Relaxed surfaces of ScMgB3 (R-3m)

Miller indices refer to the conventional cell with roughly a = 3.1 Å, c = 39.1 Å. A slab's termination, or an adsorbate's site, needn't be the most stable one. Unless it was free, the lattice is the bulk crystal's, which may come from another functional.

A (0001) slab (6 B, 2 Mg and 2 Sc atoms), relaxed in r2SCAN+rVV10:
10
Lattice="3.1361 0 0 -1.568 2.7159 0 0 0 25.1997" pbc="T T F"
Mg 0 0 7.451
B 1.568 0.905 9.119
B 0 1.811 9.119
Sc 0 0 10.821
B 1.568 0.905 12.6
B 0 1.811 12.6
Sc 0 0 14.379
B 1.568 0.905 16.08
B 0 1.811 16.08
Mg 0 0 17.748

A (1 2 -3 14) slab (66 B, 22 Mg and 22 Sc atoms), relaxed in r2SCAN+rVV10:
110
Lattice="8.2972 0 0 0 13.8435 0 0 0 25.3341" pbc="T T F"
Mg 3.64 5.629 7.466
B 0.092 6.987 7.743
Sc 6.534 8.965 7.708
B 1.646 6.856 7.885
Sc 1.213 12.669 7.94
B 3.059 10.76 7.966
Mg 4.131 2.277 8.069
B 4.608 10.579 8.102
B 6.03 0.641 8.235
B 7.582 0.453 8.328
B 5.344 6.948 8.52
Mg 0.592 4.909 8.577
Sc 3.51 8.506 8.581
B 7.06 6.742 8.707
B 0.004 10.585 8.73
Mg 1.174 1.864 8.796
Sc 6.483 12.19 8.797
B 1.73 10.427 8.919
B 2.976 0.345 8.972
B 4.69 0.226 9.134
Mg 5.875 4.753 9.427
B 2.375 6.495 9.432
B 5.341 10.118 9.601
B 4.162 6.438 9.742
Sc 0.604 8.286 9.666
B 8.296 13.736 9.817
B 7.129 10.02 9.907
Sc 3.587 11.959 9.905
B 1.796 13.645 10.134
Mg 6.592 1.704 10.16
Mg 2.979 4.363 10.427
B 7.718 6.155 10.389
Sc 5.936 7.905 10.626
B 2.393 9.788 10.567
B 1.176 6.051 10.715
Sc 0.608 11.579 10.842
B 5.373 13.428 10.791
B 4.145 9.676 10.897
Mg 3.558 1.301 11.068
B 7.111 13.312 11.11
B 4.74 5.843 11.345
Mg 8.296 4.016 11.399
B 7.708 9.445 11.545
Sc 2.961 7.57 11.592
B 6.512 5.711 11.654
Sc 5.922 11.225 11.798
B 2.374 13.076 11.753
B 1.182 9.336 11.851
Mg 0.602 0.921 12
B 4.155 12.978 12.071
B 1.779 5.484 12.303
Mg 5.319 3.689 12.355
B 4.743 9.11 12.505
B 3.554 5.374 12.628
Sc 8.292 7.218 12.567
B 7.707 12.723 12.706
B 6.517 8.986 12.829
Sc 2.969 10.878 12.767
Mg 5.942 0.564 12.979
B 1.184 12.612 13.031
Mg 2.361 3.331 13.334
B 7.106 5.118 13.263
Sc 5.339 6.871 13.536
B 1.781 8.76 13.483
B 0.589 5.02 13.581
Sc 0.002 10.526 13.742
B 4.749 12.386 13.68
B 3.553 8.651 13.79
Mg 2.965 0.237 13.935
B 6.521 12.253 13.989
B 4.149 4.784 14.224
Mg 7.702 2.952 14.266
B 7.115 8.421 14.437
B 5.887 4.668 14.543
Sc 2.355 6.517 14.492
B 1.788 12.046 14.619
Sc 5.324 10.191 14.708
B 0.57 8.308 14.767
B 3.542 11.941 14.945
Mg 8.282 13.733 14.907
Mg 4.668 2.549 15.174
B 1.168 4.451 15.2
Sc 7.674 6.138 15.429
B 4.131 8.076 15.427
B 2.964 4.36 15.517
B 7.099 11.658 15.592
B 5.919 7.978 15.733
Sc 2.359 9.81 15.668
B 0.588 11.601 15.902
Mg 5.385 13.343 15.907
B 6.571 4.026 16.2
B 8.285 3.908 16.362
B 1.233 7.669 16.415
Mg 1.79 2.388 16.538
Sc 4.777 5.906 16.537
B 2.96 7.511 16.604
B 4.201 11.354 16.627
Sc 7.75 9.59 16.753
B 5.916 11.148 16.815
Mg 2.371 13.187 16.757
B 3.678 3.8 17.006
B 5.23 3.611 17.099
B 6.652 7.517 17.232
Mg 7.13 1.976 17.265
Sc 1.75 5.427 17.394
B 8.201 7.336 17.368
B 1.317 11.24 17.449
Sc 4.727 9.131 17.626
B 2.871 11.109 17.591
Mg 7.621 12.467 17.868

A (1 0 -1 10) slab (30 B, 10 Mg and 10 Sc atoms), relaxed in r2SCAN+rVV10:
50
Lattice="3.1361 0 0 0 15.832 0 0 0 25.0316" pbc="T T F"
Mg 1.568 0.821 7.567
B 0 2.662 7.656
Sc 0 5.147 7.85
B 1.568 7.012 7.889
B 1.568 3.157 8.086
Sc 1.568 9.548 8.076
B 0 11.38 8.107
B 0 7.549 8.41
Mg 0 13.793 8.426
B 1.568 11.943 8.646
B 1.568 4.262 9.629
B 0 8.641 9.904
Mg 0 2.281 9.976
Sc 1.568 6.665 10.206
B 1.568 13.043 10.17
B 0 4.704 10.368
Sc 0 11.078 10.44
B 1.568 9.131 10.638
Mg 1.568 15.418 10.684
B 0 13.546 10.9
B 0 5.719 11.889
Mg 1.568 3.838 12.092
B 1.568 10.152 12.143
Sc 0 8.162 12.393
B 0 14.572 12.396
B 1.568 6.221 12.636
Sc 1.568 12.631 12.639
Mg 0 1.123 12.94
B 0 10.641 12.889
B 1.568 15.074 13.143
B 1.568 7.247 14.132
Mg 0 5.375 14.348
B 0 11.662 14.393
Sc 1.568 9.715 14.592
B 1.568 0.257 14.664
Sc 0 14.128 14.826
B 0 7.75 14.862
Mg 1.568 2.68 15.056
B 1.568 12.152 15.128
B 0 0.699 15.403
B 0 8.85 16.386
Mg 1.568 7 16.606
B 1.568 13.244 16.621
B 0 1.804 16.945
B 1.568 9.413 16.925
Sc 0 11.245 16.955
B 0 13.781 17.143
Sc 1.568 15.646 17.181
B 1.568 2.298 17.375
Mg 0 4.14 17.465

A (2 1 -3 13) slab (66 B, 22 Mg and 22 Sc atoms), relaxed in r2SCAN+rVV10:
110
Lattice="8.2972 0 0 -1.778 13.7289 0 0 0 25.2491" pbc="T T F"
Mg 7.086 2.032 7.487
B 3.634 0.609 7.744
Sc 0.014 12.412 7.663
Sc 2.994 8.712 7.821
B 5.18 0.721 7.903
Mg 5.951 5.285 7.864
B 4.838 10.616 7.893
B 6.387 10.794 8.029
B -0.486 6.903 8.07
B 1.066 7.074 8.179
B 0.591 0.724 8.503
Mg 4.144 2.708 8.546
Sc 5.282 12.856 8.546
Mg 2.963 5.659 8.61
B 2.31 0.876 8.706
Sc -0.035 9.175 8.693
B 1.782 10.776 8.66
B 4.753 7.199 8.815
B 3.509 10.929 8.853
B 6.469 7.292 8.985
B 5.917 1.101 9.441
Mg 1.188 2.869 9.478
B -1.179 11.226 9.539
B 7.71 1.189 9.737
B 1.781 7.613 9.679
Sc 2.371 13.04 9.652
Sc 5.365 9.381 9.807
B 0.607 11.314 9.849
Mg 0.077 5.796 9.979
B 3.575 7.685 9.999
B 2.977 1.441 10.404
Mg 6.535 3.214 10.483
B 4.172 11.533 10.513
Sc -0.59 13.419 10.598
B 4.722 1.543 10.724
B 7.153 7.895 10.66
Sc 2.387 9.74 10.751
B 5.924 11.642 10.842
Mg 5.332 6.173 10.88
B 0.594 8.003 10.979
B -0.004 1.738 11.363
Mg 3.542 3.567 11.453
B 1.186 11.857 11.497
Sc 6.514 0.009 11.576
B 4.155 8.225 11.635
B 1.769 1.862 11.673
Sc -0.596 10.074 11.716
Mg 2.379 6.535 11.843
B 2.961 11.96 11.807
B 5.933 8.311 11.952
B 5.33 2.07 12.333
Mg 0.578 3.873 12.435
B 6.523 12.175 12.46
Sc 3.548 0.333 12.56
B 1.191 8.558 12.593
B 7.106 2.178 12.656
Sc 4.749 10.402 12.689
Mg -0.578 6.863 12.814
B -0.003 12.289 12.789
B 2.968 8.665 12.916
B 2.364 2.424 13.297
Mg 5.918 4.2 13.406
B 3.558 12.504 13.442
Sc 0.596 0.662 13.533
B 4.143 2.51 13.614
B 6.528 8.874 13.576
Sc 1.783 10.727 13.673
Mg 4.756 7.168 13.796
B 5.334 12.607 13.752
B 0.004 8.997 13.886
B 7.703 2.732 14.27
Mg 2.965 4.562 14.369
B 0.596 12.822 14.407
Sc 5.91 0.996 14.498
B 3.575 9.193 14.525
B 1.145 2.841 14.589
Sc -1.188 11.045 14.651
B 2.347 12.931 14.736
Mg 1.763 7.522 14.766
B 5.321 9.295 14.845
B 4.722 3.05 15.25
Mg -0.077 4.939 15.27
Sc 2.933 1.355 15.442
B 5.912 13.151 15.4
B 0.587 9.546 15.512
B 6.516 3.123 15.57
Sc 4.148 11.424 15.597
B -0.599 13.238 15.71
Mg 7.11 7.867 15.771
B 2.381 9.634 15.808
B 1.828 3.443 16.264
B 3.545 3.537 16.435
B 3.01 13.536 16.396
B 5.987 9.86 16.543
Sc 0.035 1.561 16.556
Mg 5.334 5.076 16.639
B 4.738 13.689 16.589
Mg 4.153 8.028 16.703
B -0.591 10.011 16.746
Sc 1.237 11.609 16.703
B 7.231 3.662 17.07
B 0.486 3.833 17.179
B 0.132 13.67 17.22
B 3.117 10.015 17.346
B 3.46 0.12 17.356
Sc 5.304 2.024 17.428
Mg 2.346 5.45 17.385
B 4.663 10.126 17.505
Sc 6.505 12.052 17.586
Mg 1.211 8.703 17.763

A (0 1 -1 11) slab (30 B, 10 Mg and 10 Sc atoms), relaxed in r2SCAN+rVV10:
50
Lattice="3.1361 0 0 1.568 16.3665 0 0 0 24.3132" pbc="T T F"
Mg 3.136 8.79 7.512
B 1.568 6.983 7.62
B 3.136 2.603 7.679
Sc 1.568 4.486 7.725
B 3.136 14.581 7.706
Sc 3.136 0.057 7.759
Mg 3.136 12.164 7.959
B 3.136 6.45 8.05
B 1.568 2.045 8.17
B 1.568 13.992 8.217
B 3.136 5.282 9.539
B 1.568 0.882 9.62
B 1.568 12.836 9.707
Sc 3.136 2.852 10.009
Mg 1.568 7.239 9.954
Mg 1.568 10.42 10.097
Sc 3.136 14.784 10.054
B 3.136 0.36 10.331
B 1.568 4.799 10.257
B 3.136 12.294 10.409
B 1.568 3.721 11.733
B 1.568 15.644 11.795
B 3.136 11.215 11.861
Mg 3.136 5.59 12.017
Sc 1.568 1.257 12.127
Sc 1.568 13.14 12.186
Mg 3.136 8.807 12.296
B 3.136 3.182 12.452
B 3.136 15.119 12.518
B 1.568 10.676 12.58
B 3.136 2.103 13.904
B 3.136 14.036 13.982
B 1.568 9.597 14.057
Mg 1.568 3.976 14.216
Sc 3.136 11.545 14.304
Sc 1.568 15.979 14.259
Mg 1.568 7.158 14.36
B 1.568 1.561 14.607
B 1.568 13.515 14.693
B 3.136 9.115 14.775
B 1.568 0.405 16.097
B 1.568 12.352 16.144
B 3.136 7.947 16.263
Mg 3.136 2.232 16.354
Sc 1.568 9.911 16.588
B 3.136 11.794 16.634
Sc 3.136 14.34 16.554
B 1.568 16.182 16.607
B 1.568 7.414 16.693
Mg 3.136 5.607 16.801

A (0 1 -1 20) slab (42 B, 14 Mg and 14 Sc atoms), relaxed in r2SCAN+rVV10:
70
Lattice="3.1361 0 0 0 22.2828 0 0 0 28.0182" pbc="T T F"
Mg 0 19.874 7.499
B 0 22.231 7.972
B 1.568 21.516 8.288
Sc 1.568 1.669 8.573
Mg 1.568 17.561 8.998
B 1.568 4.089 9.256
B 1.568 19.963 9.36
B 0 3.413 9.557
Sc 0 5.862 9.845
B 0 19.232 9.865
Sc 0 21.675 10.27
B 0 8.282 10.438
B 0 1.873 10.599
Mg 0 15.302 10.574
B 1.568 7.637 10.723
Mg 1.568 10.03 10.754
B 0 17.742 10.894
B 1.568 1.168 11.125
B 1.568 17.016 11.424
Sc 1.568 3.637 11.564
B 1.568 6.086 11.803
Sc 1.568 19.481 11.784
Mg 1.568 13.045 12.14
B 1.568 21.98 12.197
B 0 5.41 12.349
B 1.568 15.514 12.465
Mg 0 7.829 12.72
B 0 21.252 12.719
B 0 14.772 12.98
Sc 0 1.482 13.1
Sc 0 17.255 13.326
B 0 3.961 13.459
Mg 0 10.844 13.747
B 0 19.771 13.754
B 1.568 3.222 13.99
B 0 13.298 14.028
Mg 1.568 5.676 14.271
B 1.568 19.033 14.264
B 1.568 12.56 14.559
Sc 1.568 21.548 14.692
Sc 1.568 15.039 14.918
B 1.568 1.749 15.038
Mg 1.568 8.691 15.298
B 1.568 17.552 15.3
B 0 1.006 15.553
B 1.568 11.11 15.67
B 0 16.823 15.822
Mg 0 3.476 15.878
B 0 10.435 16.215
Sc 0 19.322 16.234
Sc 0 12.884 16.454
B 0 21.788 16.594
B 0 15.352 16.893
B 1.568 21.061 17.124
Mg 0 6.491 17.264
B 0 8.884 17.296
Mg 1.568 1.219 17.444
B 1.568 14.647 17.42
B 1.568 8.238 17.58
Sc 1.568 17.128 17.748
Sc 1.568 10.659 18.173
B 1.568 19.572 18.153
B 1.568 13.107 18.461
B 0 18.84 18.658
B 0 12.431 18.762
Mg 0 21.242 19.02
Sc 0 14.851 19.445
B 0 17.287 19.73
B 1.568 16.572 20.046
Mg 1.568 18.929 20.519

A (1 2 -3 11) slab (66 B, 22 Mg and 22 Sc atoms), relaxed in r2SCAN+rVV10:
110
Lattice="8.2972 0 0 -2.9633 13.5226 0 0 0 25.1218" pbc="T T F"
Mg 0.683 6.017 7.54
Mg 4.129 2.827 7.589
Sc 3.573 9.308 7.613
Sc -1.749 13 7.631
B 6.028 1.297 7.812
B 5.423 7.371 7.755
B 0.096 11.104 7.768
B 7.585 1.12 7.923
B -1.323 7.212 7.9
B 1.645 10.933 7.917
Mg 1.179 2.579 8.297
B 2.387 7.338 8.539
Sc 0.544 8.901 8.519
B 5.34 10.969 8.545
Sc 3.526 12.569 8.522
B 2.978 1.023 8.58
Mg 5.867 5.308 8.653
B 4.101 7.175 8.744
B -1.231 10.826 8.741
B 4.697 0.898 8.755
B 0.003 0.645 9.441
B 2.379 10.558 9.44
Mg 2.956 5.181 9.531
B -0.591 6.936 9.465
Sc 5.939 8.74 9.61
Sc 0.62 12.392 9.645
Mg 6.583 2.442 9.681
B 1.794 0.573 9.768
B 1.204 6.888 9.778
B 4.167 10.479 9.755
B 5.372 0.392 10.435
B 4.756 6.657 10.447
B -0.57 10.282 10.426
Mg 3.556 2.123 10.593
Mg 0.025 4.879 10.591
Sc 2.97 8.415 10.588
Sc -2.357 12.08 10.598
B 7.113 0.295 10.76
B 6.504 6.564 10.773
B 1.183 10.188 10.76
B 2.373 0.104 11.42
B 1.781 6.38 11.413
B 4.744 10.002 11.421
Mg 0.605 1.801 11.554
Mg 5.323 4.584 11.599
Sc -0.002 8.123 11.563
Sc 2.961 11.788 11.578
B 4.153 0.02 11.741
B 3.549 6.274 11.73
B -1.781 9.905 11.733
B -1.185 6.094 12.398
B 1.78 9.717 12.395
B 4.745 13.344 12.397
Mg 5.932 1.509 12.546
Mg 2.365 4.299 12.576
Sc 5.329 7.836 12.563
Sc 0.005 11.495 12.559
B 0.589 5.986 12.725
B 3.554 9.613 12.727
B -1.778 13.237 12.723
B 4.145 5.788 13.381
B -1.182 9.426 13.389
B 1.785 13.057 13.392
Mg 2.974 1.224 13.523
Sc 2.373 7.543 13.544
Mg -0.605 4.007 13.568
Sc 5.336 11.208 13.559
B 5.925 5.704 13.702
B 0.59 9.329 13.701
B 3.553 12.951 13.709
B -1.171 12.767 14.349
B 1.184 5.513 14.362
B 4.151 9.143 14.362
Mg -0.025 0.929 14.531
Mg 4.741 3.685 14.529
Sc -0.607 7.251 14.524
Sc 2.363 10.916 14.534
B 2.925 5.416 14.687
B 5.904 9.049 14.696
B 0.578 12.673 14.675
B 4.13 12.443 15.344
Mg 1.714 3.366 15.441
B 6.504 5.236 15.354
B 1.167 8.851 15.367
Sc 4.714 6.939 15.477
Sc -0.605 10.59 15.512
Mg 5.341 0.627 15.591
B -0.003 5.163 15.68
B 2.955 8.773 15.681
B -2.372 12.395 15.657
B 3.6 4.91 16.367
B -1.732 8.504 16.381
B 1.233 12.156 16.377
Mg 2.43 0.5 16.469
B 5.32 4.785 16.542
Sc 1.808 6.762 16.6
B -0.006 8.362 16.577
Sc 4.79 10.429 16.603
B 2.947 11.993 16.583
Mg 7.118 3.229 16.824
B 0.713 4.688 17.199
B 3.688 8.398 17.205
B -1.641 12.119 17.222
B 2.269 4.511 17.31
B 5.238 8.227 17.354
B -0.089 11.96 17.367
Mg 4.168 2.981 17.533
Sc -1.214 6.331 17.491
Sc 1.76 10.023 17.509
Mg 4.651 13.314 17.582

A (2 1 -3 10) slab (66 B, 22 Mg and 22 Sc atoms), relaxed in r2SCAN+rVV10:
110
Lattice="8.2972 0 0 1.1853 13.4314 0 0 0 25.3697" pbc="T T F"
Mg 5.25 6.709 7.534
Sc 6.538 0.363 7.743
Mg 3.627 3.739 7.736
Sc 2.386 10.101 7.666
B 7.188 8.262 7.791
B 8.392 2.288 7.942
B 8.746 8.427 7.92
B 4.241 11.996 7.852
B 5.791 12.164 8.006
B 1.645 2.409 8.097
Mg 2.368 6.987 8.273
Sc 3.508 0.757 8.648
B 4.139 8.543 8.571
Sc 7.66 10.493 8.571
B 1.184 12.101 8.635
B 5.352 2.311 8.722
B 5.854 8.629 8.736
B 2.913 12.239 8.835
B 7.068 2.466 8.934
Mg 0.597 4.301 8.92
B 1.173 8.882 9.447
B 6.525 12.495 9.54
Mg 7.739 7.075 9.643
B 2.381 2.681 9.662
Sc 4.759 10.653 9.689
Sc 0.604 0.869 9.763
Mg 5.923 4.413 9.805
B 2.964 8.944 9.776
B 8.31 12.56 9.855
B 4.168 2.731 9.97
B 6.54 9.11 10.448
B 3.576 12.744 10.53
Mg 4.73 7.383 10.556
Sc 5.938 1.178 10.748
B 7.728 2.934 10.658
Sc 1.783 10.938 10.658
Mg 2.974 4.722 10.842
B 8.285 9.19 10.777
B 5.33 12.827 10.867
B 1.181 3.013 10.984
B 3.548 9.376 11.435
Mg 1.775 7.665 11.527
B 8.892 12.998 11.535
B 4.748 3.185 11.63
Sc 7.103 11.207 11.639
Sc 2.968 1.436 11.729
B 5.328 9.442 11.757
Mg 8.302 4.971 11.869
B 2.368 13.083 11.851
B 6.521 3.277 11.951
B 8.884 9.633 12.423
Mg 7.114 7.934 12.539
B 5.929 13.256 12.516
B 1.788 3.446 12.619
Sc 4.149 11.474 12.632
Sc 8.297 1.696 12.738
Mg 5.332 5.236 12.831
B 2.36 9.724 12.751
B 3.562 3.537 12.947
B 7.702 13.345 12.854
B 5.925 9.893 13.418
B 1.781 0.087 13.519
Mg 4.144 8.199 13.5
B 7.118 3.728 13.613
Sc 1.18 11.734 13.641
Sc 5.343 1.963 13.731
B 7.697 9.985 13.74
B 3.554 0.172 13.834
Mg 2.373 5.504 13.842
B 0.6 3.794 13.934
B 2.967 10.157 14.386
B 7.116 0.343 14.502
Mg 1.175 8.448 14.527
B 4.161 3.98 14.593
Sc 6.508 11.992 14.622
Sc 2.365 2.232 14.712
B 4.718 10.236 14.712
B 0.572 0.426 14.84
Mg 7.716 5.787 14.813
B 5.906 4.06 14.921
B 8.277 10.439 15.4
B 4.135 0.61 15.514
B 1.184 4.226 15.593
Mg 6.523 8.757 15.565
Sc 3.545 12.301 15.607
Sc 7.687 2.516 15.681
Mg 4.707 6.095 15.727
B 1.768 10.489 15.708
B 5.921 0.675 15.83
B 2.975 4.287 15.923
Mg 3.552 8.869 16.45
B 5.377 10.704 16.436
B 1.236 0.931 16.534
B 6.592 4.541 16.633
B 7.094 10.859 16.647
B 2.965 1.069 16.735
Sc 8.938 12.413 16.722
Sc 4.786 2.677 16.798
B 8.307 4.627 16.799
Mg 1.78 6.182 17.097
B 2.503 10.761 17.273
B 6.655 1.006 17.364
B 3.7 4.743 17.449
B 4.054 10.882 17.428
B 8.204 1.174 17.518
B 5.258 4.908 17.579
Mg 8.819 9.431 17.634
Sc 5.908 12.807 17.627
Sc 1.762 3.069 17.704
Mg 7.196 6.461 17.835

A (1 0 -1 22) slab (42 B, 14 Mg and 14 Sc atoms), relaxed in r2SCAN+rVV10:
70
Lattice="3.1361 0 0 0 23.7774 0 0 0 27.9779" pbc="T T F"
Mg 0 2.642 7.507
B 0 0.311 8.087
B 1.568 1.041 8.37
Sc 1.568 22.402 8.769
Mg 1.568 5.026 8.895
B 1.568 2.642 9.366
B 1.568 20.018 9.568
B 0 3.395 9.838
B 0 20.702 9.834
Sc 0 18.274 10.253
Sc 0 0.971 10.358
Mg 0 7.35 10.377
B 0 4.926 10.8
B 0 22.289 10.802
B 0 15.887 10.924
B 1.568 16.535 11.181
B 1.568 5.674 11.3
B 1.568 23.016 11.294
Mg 1.568 14.155 11.36
Sc 1.568 3.232 11.767
Mg 1.568 9.639 11.83
Sc 1.568 20.571 11.852
B 1.568 18.134 12.2
B 1.568 0.756 12.294
B 1.568 7.212 12.278
B 0 18.829 12.727
B 0 1.506 12.783
B 0 7.972 12.76
Sc 0 5.519 13.213
Mg 0 16.416 13.2
Mg 0 11.969 13.332
Sc 0 22.786 13.288
B 0 9.519 13.713
B 0 3.032 13.751
B 0 20.331 13.758
B 1.568 3.793 14.227
B 1.568 10.271 14.22
B 1.568 21.083 14.265
Mg 1.568 18.633 14.646
Sc 1.568 7.816 14.689
Sc 1.568 1.306 14.765
Mg 1.568 14.186 14.778
B 1.568 5.319 15.195
B 1.568 22.631 15.217
B 1.568 11.773 15.251
B 0 6.069 15.684
B 0 23.39 15.7
B 0 12.468 15.778
Sc 0 10.031 16.125
Mg 0 20.963 16.148
Sc 0 3.593 16.21
Mg 0 16.448 16.618
B 0 1.151 16.678
B 0 7.586 16.684
B 0 14.067 16.797
B 1.568 14.715 17.054
B 1.568 1.899 17.178
B 1.568 8.313 17.176
Sc 1.568 5.853 17.62
Mg 1.568 23.252 17.601
Sc 1.568 12.328 17.725
B 1.568 3.429 18.14
B 1.568 9.9 18.144
B 0 10.584 18.41
B 0 4.183 18.612
Mg 0 1.798 19.082
Sc 0 8.2 19.209
B 0 5.784 19.608
B 1.568 6.514 19.891
Mg 1.568 4.183 20.471

A (12-38) slab (66 B, 22 Mg and 22 Sc atoms), relaxed in r2SCAN+rVV10:
110
Lattice="8.2972 0 0 2.3706 13.2736 0 0 0 25.8521" pbc="T T F"
Mg 1.803 3.923 7.529
Sc 7.144 0.542 7.777
B 3.671 2.373 7.832
B 5.229 2.212 7.957
Sc 6.534 10.142 8.005
B 3.059 11.949 8.046
Mg 3.54 6.794 8.154
B 4.609 11.787 8.207
Mg 7.136 3.646 8.288
B 8.369 8.274 8.286
B 1.617 8.159 8.464
B 0.622 2.145 8.619
Sc 4.122 0.19 8.704
B 2.338 2.051 8.796
B 8.304 11.868 8.833
Sc 3.504 9.797 8.935
B 10.032 11.736 9.041
B 5.33 8.229 9.059
Mg 8.857 6.256 9.287
B 7.05 8.086 9.276
B 5.939 1.835 9.508
Mg 4.224 3.685 9.587
Sc 1.22 0.079 9.832
B 7.73 1.78 9.834
B 5.345 11.518 9.752
B 2.359 7.927 10.022
Sc 8.889 9.733 10.06
B 7.127 11.463 10.071
Mg 5.923 6.182 10.236
B 4.152 7.878 10.33
B 3.01 1.661 10.518
Mg 1.194 3.38 10.557
B 4.751 1.587 10.846
B 2.395 11.312 10.756
Sc 8.909 13.11 10.806
B 7.714 7.688 11.019
Sc 5.928 9.449 11.037
B 4.148 11.236 11.094
Mg 2.953 5.947 11.305
B 9.458 7.627 11.352
B 8.309 1.434 11.517
Mg 6.538 3.143 11.516
B 1.791 1.379 11.841
B 7.705 11.097 11.768
Sc 5.93 12.89 11.8
B 4.733 7.487 12.005
Sc 2.958 9.235 12.037
B 9.482 11.021 12.086
Mg 8.291 5.703 12.319
B 6.505 7.392 12.327
B 5.347 1.22 12.509
Mg 3.579 2.92 12.545
B 7.121 1.134 12.843
B 4.746 10.88 12.757
Sc 2.975 12.663 12.803
B 1.769 7.27 13.009
Sc 8.285 9.015 13.049
B 6.515 10.798 13.096
Mg 5.311 5.484 13.307
B 3.543 7.185 13.343
B 2.385 1.012 13.525
Mg 0.599 2.702 13.533
B 4.157 0.917 13.847
B 10.076 10.657 13.766
Sc 8.302 12.444 13.815
B 7.099 7.025 14.011
Sc 5.331 8.789 14.052
B 3.555 10.582 14.084
Mg 2.351 5.261 14.337
B 8.878 6.97 14.335
B 7.729 0.778 14.5
Mg 5.937 2.458 14.547
B 1.176 0.717 14.833
B 7.113 10.443 14.758
Sc 5.333 12.229 14.815
B 4.139 6.818 15.006
Sc 2.351 8.568 15.046
B 8.865 10.366 15.096
Mg 7.696 5.024 15.296
B 5.88 6.744 15.335
B 4.738 0.527 15.522
Mg 2.967 2.223 15.616
B 6.53 0.478 15.831
B 4.133 10.216 15.781
Sc 2.371 11.946 15.792
B 9.457 6.624 16.018
Sc 7.669 8.326 16.02
B 5.916 10.16 16.1
Mg 4.666 4.72 16.265
B 2.951 6.57 16.344
B 1.84 0.319 16.577
Mg 8.33 2.149 16.566
B 3.56 0.175 16.793
B 9.526 9.942 16.811
Sc 7.757 11.881 16.917
B 2.957 9.81 17.019
B 6.552 6.354 17.056
Sc 4.768 8.215 17.148
B 8.268 6.26 17.233
B 7.272 0.246 17.388
B 0.52 0.131 17.566
Mg 1.754 4.759 17.564
B 6.651 9.891 17.646
Mg 5.35 1.61 17.698
B 8.201 9.729 17.806
Sc 4.726 11.536 17.847
B 3.661 6.193 17.895
B 5.219 6.031 18.021
Sc 1.745 7.863 18.075
Mg 7.087 4.481 18.323

A (11-29) slab (42 B, 14 Mg and 14 Sc atoms), relaxed in r2SCAN+rVV10:
70
Lattice="5.4318 0 0 -0.9053 13.8139 0 0 0 24.9494" pbc="T T F"
Sc 1.816 7.205 7.469
Mg 4.585 3.866 7.739
Mg -0.02 0.478 7.976
B 1.036 12.861 7.999
B 2.577 12.855 7.996
B -0.103 8.803 8.148
B 3.73 8.801 8.15
Sc 1.807 10.586 8.449
B 0.972 5.19 8.495
B 2.672 5.162 8.484
Sc 4.535 6.658 8.914
B -0.032 12.316 9.164
B 3.645 12.319 9.166
Mg 1.785 3.091 9.251
B 0.921 8.411 9.487
B 2.704 8.411 9.487
Mg 2.715 0.124 9.896
B 0.017 4.64 9.91
B 3.617 4.621 9.899
Sc 4.526 10.114 10.043
Sc 1.819 6.264 10.469
B 0.92 11.724 10.62
B 2.695 11.725 10.622
Mg 4.534 2.55 10.772
B -0.014 7.907 10.995
B 3.639 7.909 10.994
Mg 4.526 13.317 11.227
B 0.916 4.114 11.379
B 2.713 4.116 11.383
Sc 1.81 9.587 11.515
Sc 4.528 5.726 11.919
B -0.001 11.195 12.092
B 3.616 11.198 12.091
Mg 1.812 2.038 12.261
B 0.904 7.406 12.474
B 2.717 7.406 12.475
Mg 1.809 12.775 12.689
B 0.005 3.615 12.858
B 3.622 3.617 12.857
Sc 4.525 9.087 13.03
Sc 1.811 5.226 13.435
B 0.909 10.697 13.567
B 2.705 10.698 13.57
Mg 4.527 1.495 13.722
B -0.017 6.904 13.955
B 3.636 6.906 13.954
Mg 4.519 12.263 14.177
B 0.926 3.087 14.327
B 2.701 3.088 14.33
Sc 1.802 8.548 14.481
Sc 4.527 4.699 14.906
B 3.605 10.172 15.039
Mg 1.811 0.875 15.053
B 0.004 10.191 15.051
B 0.917 6.401 15.463
B 2.7 6.402 15.462
Mg 1.837 11.721 15.698
B -0.024 2.493 15.783
B 3.654 2.496 15.785
Sc 4.518 8.154 16.035
Sc 1.814 4.227 16.501
B 2.649 9.622 16.454
B 0.949 9.65 16.466
B -0.109 6.012 16.799
B 3.725 6.009 16.801
B 2.585 1.951 16.95
Mg 4.546 0.521 16.973
B 1.044 1.958 16.954
Mg 4.468 10.947 17.211
Sc 1.805 7.607 17.481
